Relaxed structures: amorphous SiO2/HfO2 with an oxide layer of 75% Sn and 25% Tl

Each slab has the added oxide between SiO2 below and HfO2 above. Learned potentials melted, quenched and relaxed it. DFT then relaxed only its middle, for up to 12 steps.

A slab (Hf24O109Si24Sn6Tl2), relaxed in r2SCAN:
165
Lattice="10.5 0 0 0 10.5 0 0 0 30" pbc="T T F"
O 8.393 4.509 5.436
O 8.244 7.063 5.426
O 7.973 9.884 5.511
O 0.347 5.81 5.647
O 7.394 2.097 5.778
O 5.726 4.216 5.911
O 3.001 4.612 5.94
Si 9.213 5.822 5.962
O 9.852 1.128 6.114
Si 7.237 3.66 6.215
Si 8.248 0.815 6.287
Si 8.273 8.459 6.267
O 0.649 3.451 6.358
O 4.195 2.248 6.547
Si 1.443 4.853 6.45
Si 4.308 3.884 6.634
O 9.821 8.393 6.704
Si 0.405 1.994 6.994
O 1.873 1.411 7.245
O 1.326 9.439 7.514
Si 3.43 1.327 7.635
O 9.158 5.789 7.589
O 7.431 8.527 7.683
O 3.8 10.243 7.739
O 7.784 0.582 7.84
O 7.485 3.846 7.827
O 1.698 5.361 7.981
Si 0.031 8.687 8.107
O 4.382 4.26 8.238
O 3.086 7.684 8.302
O 10.147 2.132 8.39
Si 2.68 9.255 8.362
Si 8.338 4.94 8.685
Si 7.905 9.722 8.721
Si 1.965 6.646 8.92
O 0.535 7.417 8.977
O 3.798 1.893 9.107
O 9.495 9.501 9.051
Si 4.465 3.294 9.544
O 7.378 5.809 9.614
O 9.414 4.227 9.686
Si 9.944 2.704 9.868
O 5.997 2.997 9.888
O 2.522 9.739 9.871
O 7.138 9.723 10.175
O 2.197 6.382 10.499
O 8.813 1.814 10.604
O 0.808 2.651 10.762
O 3.745 3.937 10.861
Si 7.067 5.633 11.187
Sn 7.132 2.444 11.322
O 5.457 5.841 11.316
O 0.464 9.758 11.439
Si 2.075 9.822 11.387
Si 7.135 9.93 11.82
O 7.528 4.245 11.921
O 2.442 0.806 11.959
Si 4.289 4.955 12.009
O 7.899 6.777 11.956
Si 2.139 6.955 12.031
O 6.378 0.853 12.146
O 2.658 8.497 12.13
Si 1.34 1.999 12.159
O 8.618 10.093 12.42
O 3.19 5.925 12.72
O 6.499 8.742 12.741
Si 10.157 10.303 12.74
O 0.045 1.385 12.941
O 0.778 6.763 12.902
O 2.061 3.128 13.09
O 4.879 4.184 13.301
Si 7.293 7.422 13.321
O 6.316 6.315 13.992
O 0.195 9.531 14.032
Tl 1.251 4.381 14.384
O 8.5 7.671 14.355
Si 5.705 4.911 14.527
Sn 10.459 7.641 14.553
O 6.865 3.766 14.785
O 0.271 5.716 15.466
O 6.439 0.231 15.668
Sn 6.209 2.147 15.663
O 4.298 2.186 15.923
O 4.834 5.143 15.851
O 5.653 7.93 16.302
O 3.458 9.764 16.319
O 0.256 8.188 16.438
O 2.67 7.012 16.629
O 1.964 3.807 16.683
Sn 9.533 2.053 16.763
Tl 7.979 6.336 16.9
Hf 5.324 9.722 16.985
Sn 1.851 9.132 17.129
O 7.375 2.432 17.248
Sn 4.539 6.581 17.254
Hf 1.451 5.613 17.414
Hf 3.234 2.369 17.54
O 9.468 0.258 17.749
O 1.724 0.778 17.686
O 4.731 0.943 18.441
O 4.673 3.667 18.45
O 6.094 6.256 18.488
O 10.198 2.733 18.581
O 10.345 5.746 18.592
O 6.561 9.362 18.584
O 4.229 8.116 18.765
O 2.809 5.465 18.862
O 1.435 8.248 18.864
Hf 6.47 2.717 19.073
Hf 8.342 10.133 19.177
O 8.391 8.022 19.473
Hf 0.857 1.203 19.55
O 7.686 4.116 19.552
O 2.654 2.32 19.653
Hf 10.258 7.38 19.843
O 7.442 1.201 19.857
Hf 6.227 7.69 19.863
Hf 9.502 4.024 20.211
Hf 3.883 4.484 20.218
O 2.417 10.216 20.34
Hf 4.118 0.793 20.373
Hf 3.067 8.214 20.436
O 10.125 10.134 20.385
O 5.063 2.681 20.742
O 4.656 6.295 20.733
O 0.256 2.519 20.949
O 4.943 9.48 20.938
O 9.827 5.807 20.991
O 1.466 7.147 21.073
O 6.907 7.214 21.768
O 9.405 8.048 22.021
O 8.819 3.826 22.194
O 3.694 4.394 22.392
O 6.324 1.013 22.501
O 9.031 1.117 22.53
O 6.222 4.46 22.511
O 3.761 7.864 22.517
Hf 10.119 9.924 22.466
O 3.711 1.015 22.552
O 0.94 4.487 22.735
Hf 0.27 6.483 22.718
Hf 5.201 2.741 22.888
Hf 5.307 6.274 22.918
Hf 10.369 2.685 22.995
O 1.011 0.828 23.06
Hf 5.108 9.954 23.231
O 1.033 8.432 23.265
Hf 7.882 7.696 23.59
O 5.907 8.222 23.72
Hf 7.793 4.388 23.913
O 9.186 6.12 23.925
Hf 2.487 4.49 24.038
O 8.621 9.595 24.028
Hf 7.661 1.074 24.066
Hf 2.587 1.21 24.199
Hf 2.727 7.837 24.175
O 3.834 2.811 24.428
O 6.555 2.826 24.396
O 3.912 6.102 24.437
O 6.756 6.062 24.415
O 9.03 2.744 24.548
O 1.458 6.245 24.479
O 1.356 2.82 24.6
O 3.288 9.791 24.623
O 6.045 0.131 24.806

A slab (Hf24O109Si24Sn6Tl2), relaxed in r2SCAN:
165
Lattice="10.5 0 0 0 10.5 0 0 0 29" pbc="T T F"
O 4.413 2.258 5.092
O 3.94 5.146 5.142
O 2.058 3.404 5.28
O 4.41 7.723 5.396
O 5.436 10.142 5.483
O 2.868 0.084 5.552
Si 3.628 3.621 5.625
O 1.858 6.798 5.551
O 9.622 7.086 5.6
Si 4.308 0.776 5.84
O 0.536 1.276 5.789
O 7.02 7.79 5.757
Si 3.434 6.524 5.878
Si 5.616 8.594 6.047
O 0.703 9.109 5.97
O 10.113 3.799 6.121
Si 0.883 2.815 6.21
O 7.891 5.193 6.23
Si 0.564 7.515 6.228
Si 1.424 10.497 6.289
Si 8.194 6.815 6.351
O 8.135 2.381 6.942
Si 8.693 3.921 6.894
O 3.928 3.719 7.214
O 4.317 1.161 7.432
O 3.536 6.479 7.487
O 1.507 2.741 7.726
O 5.439 8.671 7.663
O 0.491 7.145 7.824
O 1.609 0.13 7.911
O 8.406 7.182 7.932
O 6.822 0.281 7.96
Si 7.302 1.797 8.226
Si 4.563 2.6 8.169
O 6.127 2.892 8.267
O 8.848 4.271 8.455
Si 1.221 1.483 8.713
Si 6.03 9.64 8.814
Si 9.74 7.282 8.87
Si 3.678 6.262 9.067
O 10.238 1.501 9.268
O 5.287 6.063 9.316
O 4.171 2.447 9.705
O 4.78 10.349 9.684
O 7.866 1.84 9.757
O 2.972 4.956 9.77
O 9.923 8.629 9.778
O 3.084 7.517 9.93
O 6.95 8.883 9.9
O 2.159 1.117 10.017
Si 8.853 4.741 9.958
O 9.666 6.121 10.002
Si 3.762 0.987 10.319
Si 9.312 2.001 10.488
O 7.366 4.819 10.536
Si 5.967 5.591 10.708
O 9.639 3.593 10.755
Si 3.317 4.665 11.366
Si 6.989 8.344 11.445
Si 10.103 8.508 11.424
O 4.957 4.587 11.467
Si 2.55 7.501 11.49
O 6.279 6.902 11.575
O 0.924 7.541 11.563
O 3.984 0.992 11.916
O 9.37 1.375 11.921
O 8.548 8.14 11.889
O 2.529 3.431 12.013
O 2.891 6.045 12.135
O 3.35 8.695 12.249
O 6.072 9.327 12.355
O 0.016 9.648 12.455
Tl 6.693 2.271 12.661
Tl 0.251 4.303 13.108
Si 4.668 9.009 13.201
Sn 3.15 2.012 13.387
Hf 10.145 0.605 13.719
O 1.228 1.82 13.946
O 4.448 3.407 13.972
O 4.935 7.676 14.04
O 4.416 10.289 14.174
O 8.518 1.409 14.47
O 10.429 5.763 15.216
O 7.822 4.124 15.433
O 3.487 5.792 15.399
O 3.307 1.632 15.575
O 0.323 10.408 15.564
Hf 4.17 3.691 15.866
O 2.135 3.759 15.928
Sn 4.961 7.035 15.889
O 6.957 6.991 15.916
Hf 8.6 5.819 16.018
Hf 5.018 0.363 16.083
Hf 7.858 2.242 16.159
O 5.758 2.376 16.171
Sn 1.622 5.765 16.197
O 7.015 0.191 16.322
Hf 1.341 1.637 16.373
O 9.174 7.953 16.385
O 10.077 2.662 16.535
O 5.282 8.797 16.727
O 1.707 7.619 17.01
Hf 7.444 8.821 17.067
O 4.988 5.302 17.323
Sn 0.174 8.985 17.271
O 1.315 0.043 17.841
O 4.337 0.541 17.866
O 8.775 5.277 17.915
O 1.077 5.113 18.007
O 8.929 10.045 17.968
O 8.164 2.4 18.212
O 1.585 2.502 18.268
Hf 10.13 3.594 18.363
O 7.364 7.863 18.799
O 10.332 7.662 19.108
O 4.779 3.108 19.189
Hf 4.94 5.004 19.279
Hf 8.576 0.877 19.49
Sn 1.303 1.036 19.636
Hf 4.861 1.179 19.587
Sn 1.262 6.356 19.574
Hf 8.439 6.472 19.58
O 10.106 2.307 19.841
O 6.661 0.326 19.989
O 3.096 5.577 19.975
O 10.155 5.176 20.13
O 6.76 5.315 20.054
O 3.113 0.317 20.162
O 10.25 10.356 20.181
O 1.412 1.292 21.748
O 4.913 1.29 21.746
O 8.414 1.29 21.746
O 1.412 6.543 21.756
O 4.912 6.54 21.751
O 8.417 6.539 21.754
O 1.415 4.016 21.948
O 4.913 4.016 21.947
O 8.416 4.014 21.946
O 1.415 9.265 21.945
O 4.915 9.264 21.943
O 8.418 9.263 21.946
Hf 3.164 5.131 22.239
Hf 6.666 5.128 22.237
Hf 10.165 5.13 22.24
Hf 3.165 10.379 22.231
Hf 6.667 10.377 22.23
Hf 10.166 10.379 22.233
Hf 1.414 2.543 23.334
Hf 4.914 2.54 23.332
Hf 8.415 2.54 23.332
Hf 1.415 7.795 23.338
Hf 4.915 7.793 23.335
Hf 8.417 7.792 23.337
O 3.167 1.248 23.702
O 6.665 1.248 23.7
O 10.162 1.247 23.705
O 3.17 6.499 23.711
O 6.662 6.5 23.705
O 10.163 6.497 23.714
O 3.163 3.689 23.762
O 6.665 3.689 23.76
O 10.165 3.688 23.762
O 3.164 8.941 23.758
O 6.666 8.941 23.757
O 10.167 8.939 23.761

A slab (Hf24O109Si24Sn6Tl2), relaxed in r2SCAN:
165
Lattice="10.5 0 0 0 10.5 0 0 0 29" pbc="T T F"
O 0.461 9.756 5.011
O 0.655 1.933 5.117
O 9.621 7.134 5.206
O 3.019 0.403 5.444
O 9.746 4.379 5.51
Si 1.363 0.512 5.62
Si 9.87 8.713 5.705
O 8.379 9.39 5.694
Si 10.28 2.947 6.101
O 5.738 10.232 6.124
Si 9.252 5.818 6.154
Si 4.124 10.233 6.501
O 8.962 2.128 6.639
O 7.651 5.815 6.559
O 4.944 6.432 6.638
O 3.642 8.702 6.562
Si 7.14 9.61 6.752
O 2.16 6.698 7.101
O 1.25 0.537 7.237
O 0.056 8.493 7.157
Si 3.674 7.267 7.273
O 0.745 3.134 7.417
Si 6.43 6.566 7.352
O 6.796 8.162 7.415
O 10.139 5.967 7.51
Si 0.728 7.141 7.753
O 7.773 0.113 7.865
O 4.055 0.388 7.995
Si 8.644 1.46 8.091
Si 0.999 1.764 8.273
O 10.056 1.321 8.884
O 6.143 5.999 8.874
O 3.961 7.389 8.868
O 7.748 2.324 9.172
O 2.158 1.773 9.342
O 0.903 7.461 9.323
Si 3.547 0.934 9.429
Si 5.072 6.69 9.869
O 4.522 2.065 10.04
O 8.871 7.817 10.269
Si 10.385 7.232 10.538
O 3.374 10.194 10.469
O 10.172 5.634 10.688
O 4.12 5.69 10.689
Si 7.799 2.521 10.786
O 6.147 7.464 10.85
O 8.102 4.068 11.147
Si 7.686 7.635 11.384
O 8.984 1.697 11.451
O 6.475 2.068 11.589
Si 4.88 2.278 11.617
Si 9.145 5.081 11.802
O 2.031 4.419 11.908
O 0.547 7.79 11.914
Si 3.55 4.964 12.011
O 0.067 10.341 11.964
Si 3.613 10.168 12.092
O 4.564 3.729 12.253
O 8.202 6.336 12.302
O 7.792 8.945 12.311
O 3.979 1.22 12.466
O 4.847 9.251 12.509
Si 9.996 1.222 12.569
O 0.752 2.236 12.716
Si 0.753 9.149 12.775
O 2.329 9.55 12.887
O 10.103 4.537 13.022
Si 1.104 3.764 13.101
O 3.541 6.125 13.155
Sn 6.465 9.49 13.594
O 9.267 0.997 13.992
O 6.343 0.834 14.139
O 0.088 8.945 14.256
O 1.992 3.848 14.451
O 5.973 7.721 14.497
Sn 4.49 6.429 14.774
Tl 9.596 6.418 14.997
O 5.188 4.703 15.297
O 7.838 8.99 15.413
Sn 9.492 10.201 15.464
O 10.49 3.096 15.627
O 7.072 3.075 15.837
Sn 5.709 1.423 15.884
O 3.884 2.163 15.901
Tl 2.262 8.463 15.988
Hf 1.97 2.693 16.162
Si 6.404 4.512 16.312
O 7.591 5.59 16.309
O 4.879 10.088 16.291
O 0.626 0.49 16.408
O 8.032 0.818 16.543
O 4.399 7.288 16.52
Sn 6.116 8.424 16.516
Sn 8.948 2.659 16.611
O 1.895 3.974 17.685
O 6.136 4.346 17.919
O 9.342 4.186 18.002
O 5.906 1.627 18.052
O 2.08 6.852 18.085
O 6.61 7.231 18.065
O 9.493 9.567 18.142
O 2.469 1.529 18.164
O 2.516 9.524 18.151
O 9.538 1.659 18.35
O 9.559 6.719 18.254
O 6.127 9.613 18.307
Hf 0.788 0.198 18.534
Hf 4.211 0.203 18.473
Hf 0.727 5.516 18.518
Hf 7.8 5.599 18.499
Hf 7.827 0.226 18.675
Hf 2.467 2.932 19.689
Hf 5.823 3.027 19.665
Hf 2.572 7.98 19.688
O 4.124 3.977 19.759
Hf 5.97 8.103 19.831
Hf 9.54 8.141 19.76
Hf 9.442 2.991 19.869
O 7.668 4.061 19.93
O 0.781 9.21 19.936
O 4.261 9.314 19.894
O 0.712 4.063 19.979
O 4.271 1.474 20.122
O 7.837 9.272 20.08
O 0.759 1.481 20.189
O 7.739 1.529 20.195
O 0.758 6.693 20.24
O 7.752 6.727 20.233
O 4.31 6.866 20.201
O 2.503 2.644 21.869
O 6.005 2.645 21.869
O 9.506 2.643 21.872
O 2.507 7.894 21.867
O 6.009 7.896 21.866
O 9.509 7.896 21.865
O 2.506 0.117 22.062
O 6.008 0.119 22.064
O 9.506 0.116 22.065
O 2.507 5.368 22.065
O 6.004 5.367 22.064
O 9.503 5.367 22.066
Hf 0.755 6.481 22.349
Hf 0.755 1.231 22.353
Hf 4.257 1.232 22.351
Hf 7.757 1.233 22.355
Hf 4.256 6.483 22.35
Hf 7.753 6.481 22.352
Hf 2.505 3.895 23.454
Hf 6.003 3.895 23.454
Hf 9.504 3.895 23.456
Hf 2.506 9.145 23.451
Hf 6.007 9.146 23.451
Hf 9.506 9.143 23.453
O 0.756 2.599 23.826
O 4.255 2.599 23.824
O 7.757 2.6 23.826
O 0.755 7.85 23.82
O 4.258 7.851 23.822
O 7.756 7.85 23.823
O 0.755 5.041 23.877
O 4.255 5.041 23.878
O 7.752 5.041 23.88
O 0.756 10.291 23.879
O 4.255 10.291 23.876
O 7.755 10.292 23.881

A slab (Hf24O109Si24Sn6Tl2), relaxed in r2SCAN:
165
Lattice="10.5 0 0 0 10.5 0 0 0 30" pbc="T T F"
O 3.448 8.718 5.489
O 0.634 7.739 5.644
O 6.03 9.548 5.619
O 8.596 8.468 5.977
O 4.009 0.845 6.085
Si 2.166 7.961 6.215
Si 4.506 9.771 6.2
O 7.993 0.663 6.25
O 9.42 3.087 6.369
O 2.666 6.396 6.441
Si 7.485 9.611 6.392
O 9.349 5.873 6.46
Si 9.773 7.464 6.533
O 10.472 0.589 6.635
O 3.148 3.468 6.553
Si 9.185 1.55 6.928
Si 3.411 1.947 7.148
Si 2.521 4.906 7.149
Si 9.834 4.478 7.174
O 0.948 4.583 7.323
O 1.863 9.152 7.329
Si 1.078 0.036 7.691
O 2.069 1.305 7.806
O 4.611 9.432 7.798
O 7.209 9.273 7.954
O 10.144 7.732 8.11
O 4.399 2.02 8.445
O 8.902 1.745 8.529
O 3.348 5.159 8.506
O 9.188 4.302 8.663
Si 5.838 8.989 8.752
O 0.243 10.16 9.03
O 5.816 4.441 9.138
O 5.655 7.423 9.141
Si 10.347 8.637 9.438
Si 5.069 3.005 9.55
Si 9.168 2.972 9.677
Si 5.809 5.971 9.847
Si 3.298 4.973 10.137
O 5.708 9.878 10.064
O 1.024 7.827 10.211
O 6.15 2.045 10.276
O 9.045 8.758 10.39
O 3.795 3.463 10.478
O 10.354 2.268 10.585
O 7.21 6.084 10.599
O 1.846 5.306 10.697
O 4.453 5.932 10.764
O 8.342 3.728 10.919
O 9.842 5.902 10.905
Si 6.165 0.589 10.999
Si 0.823 6.493 11.101
Si 8.406 5.316 11.352
O 7.647 0.252 11.513
Si 8.751 9.596 11.758
Si 0.189 1.49 11.993
O 10.046 10.497 12.1
O 5.173 0.634 12.242
O 1.763 1.27 12.308
O 1.096 6.933 12.614
O 8.178 5.78 12.908
O 8.292 8.495 12.86
O 10.166 2.366 13.304
Si 5.325 0.887 13.825
Si 8.349 7.161 13.804
O 0.173 4.841 13.896
Si 0.632 6.386 14.054
O 5.652 2.389 14.213
Tl 4.78 4.66 14.203
Sn 2.031 1.008 14.264
O 3.857 0.311 14.39
Si 0.339 3.343 14.425
O 1.998 3.056 14.549
O 9.803 7.164 14.536
O 6.204 10.248 14.633
O 1.905 6.55 15
O 7.24 7.133 14.974
O 0.778 10.154 14.954
O 10.473 2.989 15.946
Sn 4.855 9.769 16.048
Tl 7.308 2.231 16.105
O 3.119 8.761 16.286
O 2.282 1.252 16.433
O 3.294 4.78 16.834
O 6.019 4.963 16.775
Sn 1.541 9.881 16.769
Hf 1.912 3.208 16.887
Sn 2.034 6.593 16.926
Sn 6.893 6.708 16.874
O 5.165 0.924 17.036
O 5.607 8.218 17.093
O 0.795 5.033 17.341
O 0.633 8.124 17.328
O 8.391 6.795 18.217
Hf 4.708 4.586 18.365
O 3.446 2.818 18.474
O 3.148 6.939 18.519
O 1.028 10.447 18.633
O 0.913 2.843 18.735
O 8.871 2.9 18.809
O 5.978 3.014 18.808
O 3.587 9.939 18.778
O 8.989 9.98 18.826
O 5.775 6.409 18.92
Hf 4.846 1.186 19.013
Hf 10.176 4.563 19.041
Sn 9.92 8.166 19.03
O 6.097 9.948 19.033
Hf 4.791 8.305 19.173
Hf 9.987 1.243 19.282
O 0.408 6.459 19.383
O 3.324 4.825 20.094
Hf 2.315 2.998 20.322
Hf 7.362 3.039 20.327
O 8.577 4.88 20.279
Hf 2.236 10.032 20.336
Hf 7.271 6.415 20.352
Hf 2.18 6.546 20.361
Hf 7.503 9.952 20.401
O 8.529 8.096 20.51
O 3.374 1.277 20.553
O 8.567 1.221 20.678
O 3.344 8.216 20.67
O 0.797 8.506 20.661
O 0.815 1.253 20.82
O 6.083 1.3 20.769
O 0.827 4.49 20.761
O 6.04 8.191 20.828
O 6.128 4.693 20.865
O 1.973 2.994 22.465
O 7.223 2.984 22.466
O 1.976 6.483 22.46
O 7.225 6.486 22.463
O 1.975 9.986 22.464
O 7.226 9.98 22.465
O 4.698 2.984 22.659
O 9.946 2.989 22.656
O 4.7 6.484 22.656
O 9.949 6.486 22.653
O 4.699 9.983 22.656
O 9.951 9.989 22.658
Hf 0.563 1.239 22.949
Hf 5.814 1.233 22.949
Hf 0.566 4.738 22.946
Hf 5.815 4.735 22.948
Hf 0.566 8.235 22.944
Hf 5.818 8.233 22.949
Hf 3.229 2.985 24.047
Hf 8.48 2.986 24.049
Hf 3.23 6.483 24.044
Hf 8.483 6.484 24.046
Hf 3.231 9.982 24.046
Hf 8.481 9.984 24.047
O 1.937 1.241 24.418
O 7.186 1.234 24.419
O 1.938 4.741 24.422
O 7.189 4.738 24.419
O 1.939 8.235 24.416
O 7.19 8.235 24.422
O 4.377 1.232 24.471
O 9.627 1.237 24.474
O 4.38 4.734 24.472
O 9.63 4.736 24.472
O 4.379 8.233 24.473
O 9.631 8.234 24.468

A slab (Hf24O109Si24Sn6Tl2), relaxed in r2SCAN:
165
Lattice="10.5 0 0 0 10.5 0 0 0 29" pbc="T T F"
O 6.463 9.793 5.132
O 0.962 0.732 5.185
O 8.982 10.395 5.192
O 3.79 0.089 5.413
O 9.45 2.54 5.433
O 8.366 7.775 5.37
O 7.145 3.904 5.513
O 9.337 5.275 5.742
Si 7.912 9.303 5.711
Si 9.97 1.032 5.793
O 4.889 5.607 5.816
O 4.597 8.189 5.86
Si 2.286 0.317 6.049
Si 5.062 9.721 5.97
O 4.737 3.018 6.056
Si 8.681 3.822 6.08
Si 5.747 4.28 6.247
Si 9.066 6.73 6.424
Si 4.341 6.861 6.721
O 0.046 7.358 6.755
O 1.889 9.407 6.761
O 2.49 1.681 6.923
O 2.732 6.909 7.066
Si 3.699 2.698 7.245
Si 1.471 7.931 7.318
O 7.829 9.237 7.344
O 9.979 0.842 7.409
O 5.452 10.163 7.509
O 8.748 3.639 7.7
O 8.011 6.479 7.684
O 3.157 4.156 7.786
O 6.177 4.528 7.798
O 5.326 6.929 8.03
O 0.675 4.201 8.424
Si 6.609 5.971 8.405
Si 6.807 9.943 8.399
O 4.516 2.015 8.464
Si 9.276 0.711 8.837
O 7.644 0.797 8.796
Si 9.769 3.583 8.939
O 1.272 8.136 8.922
Si 2.157 4.221 9.053
O 9.71 9.75 9.361
O 9.788 2.075 9.591
O 6.494 9.177 9.766
O 2.445 2.851 9.884
Si 3.985 2.295 10.025
O 2.365 5.494 10.032
O 6.846 6.004 9.973
Si 0.132 8.559 9.978
O 9.291 4.56 10.115
O 9.787 7.2 10.364
O 4.85 3.519 10.682
O 3.939 1.103 11.097
Si 9.66 5.766 11.132
O 0.667 9.201 11.355
Si 6.814 9.325 11.362
Si 2.118 5.664 11.641
Si 6.889 6.288 11.563
O 8.196 10.111 11.618
Tl 7.759 2.617 11.79
O 0.53 5.356 11.908
O 6.808 7.832 11.946
O 8.342 5.757 12.085
O 2.378 7.151 12.137
O 5.681 10.11 12.146
Si 4.711 4.218 12.161
O 5.591 5.578 12.171
O 3.132 4.626 12.403
Si 4.225 0.226 12.464
O 3.058 9.621 12.557
Sn 9.824 9.714 12.665
O 5.361 3.286 13.26
Si 2.705 8.238 13.316
O 10.165 0.951 13.451
O 9.208 8.232 13.739
O 4.313 0.901 13.913
O 8.565 3.335 14.017
O 4.04 7.677 14.009
O 1.451 8.435 14.343
O 7.062 6.271 14.811
Sn 9.053 1.583 14.943
Sn 5.43 2.184 14.937
O 7.15 0.864 15.05
Sn 5.468 7.263 15.224
Tl 2.299 4.675 15.369
Sn 10.245 8.132 15.408
Hf 8.046 4.644 15.498
O 6.538 3.495 15.927
O 9.747 6.236 15.907
O 3.842 2.874 15.96
O 9.383 10.04 15.959
O 9.438 2.924 16.341
O 4.542 5.962 16.314
O 5.575 8.941 16.286
Hf 7.157 10.268 16.846
O 5.51 1.014 17.171
O 0.353 8.113 17.404
O 8.122 5.035 17.601
O 8.198 8.445 17.652
O 3.11 0.876 17.904
Hf 4.27 2.628 17.862
O 2.977 4.423 17.947
O 8.377 0.856 17.965
O 0.445 1.026 17.978
Hf 9.809 6.22 17.991
O 3.451 7.908 17.977
Hf 4.346 9.762 17.978
O 0.177 4.427 18.101
Hf 9.848 9.818 18.225
Sn 9.688 2.573 18.292
Hf 4.408 5.912 18.261
O 5.509 4.077 18.649
O 6.103 9.607 18.828
O 6.079 6.556 19.179
Hf 7.25 4.729 19.395
O 0.827 6.399 19.412
Hf 1.887 1.008 19.508
Hf 1.726 4.45 19.518
Hf 2.069 7.983 19.484
Hf 7.321 8.181 19.474
O 0.919 9.635 19.555
O 8.455 3.133 19.738
O 0.713 2.692 19.809
O 3.289 2.68 19.817
O 8.612 6.368 19.784
O 8.805 9.507 19.935
O 3.437 9.739 19.875
O 3.277 6.195 19.958
O 2.181 1.025 21.569
O 7.434 1.031 21.555
O 2.182 4.514 21.576
O 7.434 4.527 21.555
O 2.184 8.013 21.569
O 7.436 8.024 21.553
O 4.708 8.023 21.749
O 4.705 1.027 21.753
O 9.959 1.027 21.765
O 4.707 4.525 21.759
O 9.96 4.525 21.768
O 9.962 8.027 21.76
Hf 8.843 2.777 22.047
Hf 8.845 6.277 22.043
Hf 3.591 9.773 22.046
Hf 8.846 9.777 22.044
Hf 3.587 2.775 22.055
Hf 3.589 6.273 22.054
Hf 6.175 1.027 23.138
Hf 6.178 4.527 23.14
Hf 6.178 8.026 23.135
Hf 0.927 1.023 23.156
Hf 0.925 4.522 23.16
Hf 0.926 8.022 23.154
O 2.218 2.767 23.533
O 7.465 2.78 23.512
O 2.217 6.271 23.528
O 7.466 6.28 23.507
O 2.218 9.768 23.517
O 7.465 9.777 23.505
O 5.026 2.776 23.574
O 10.274 2.774 23.584
O 5.027 6.28 23.574
O 10.274 6.277 23.58
O 5.027 9.777 23.568
O 10.275 9.774 23.581
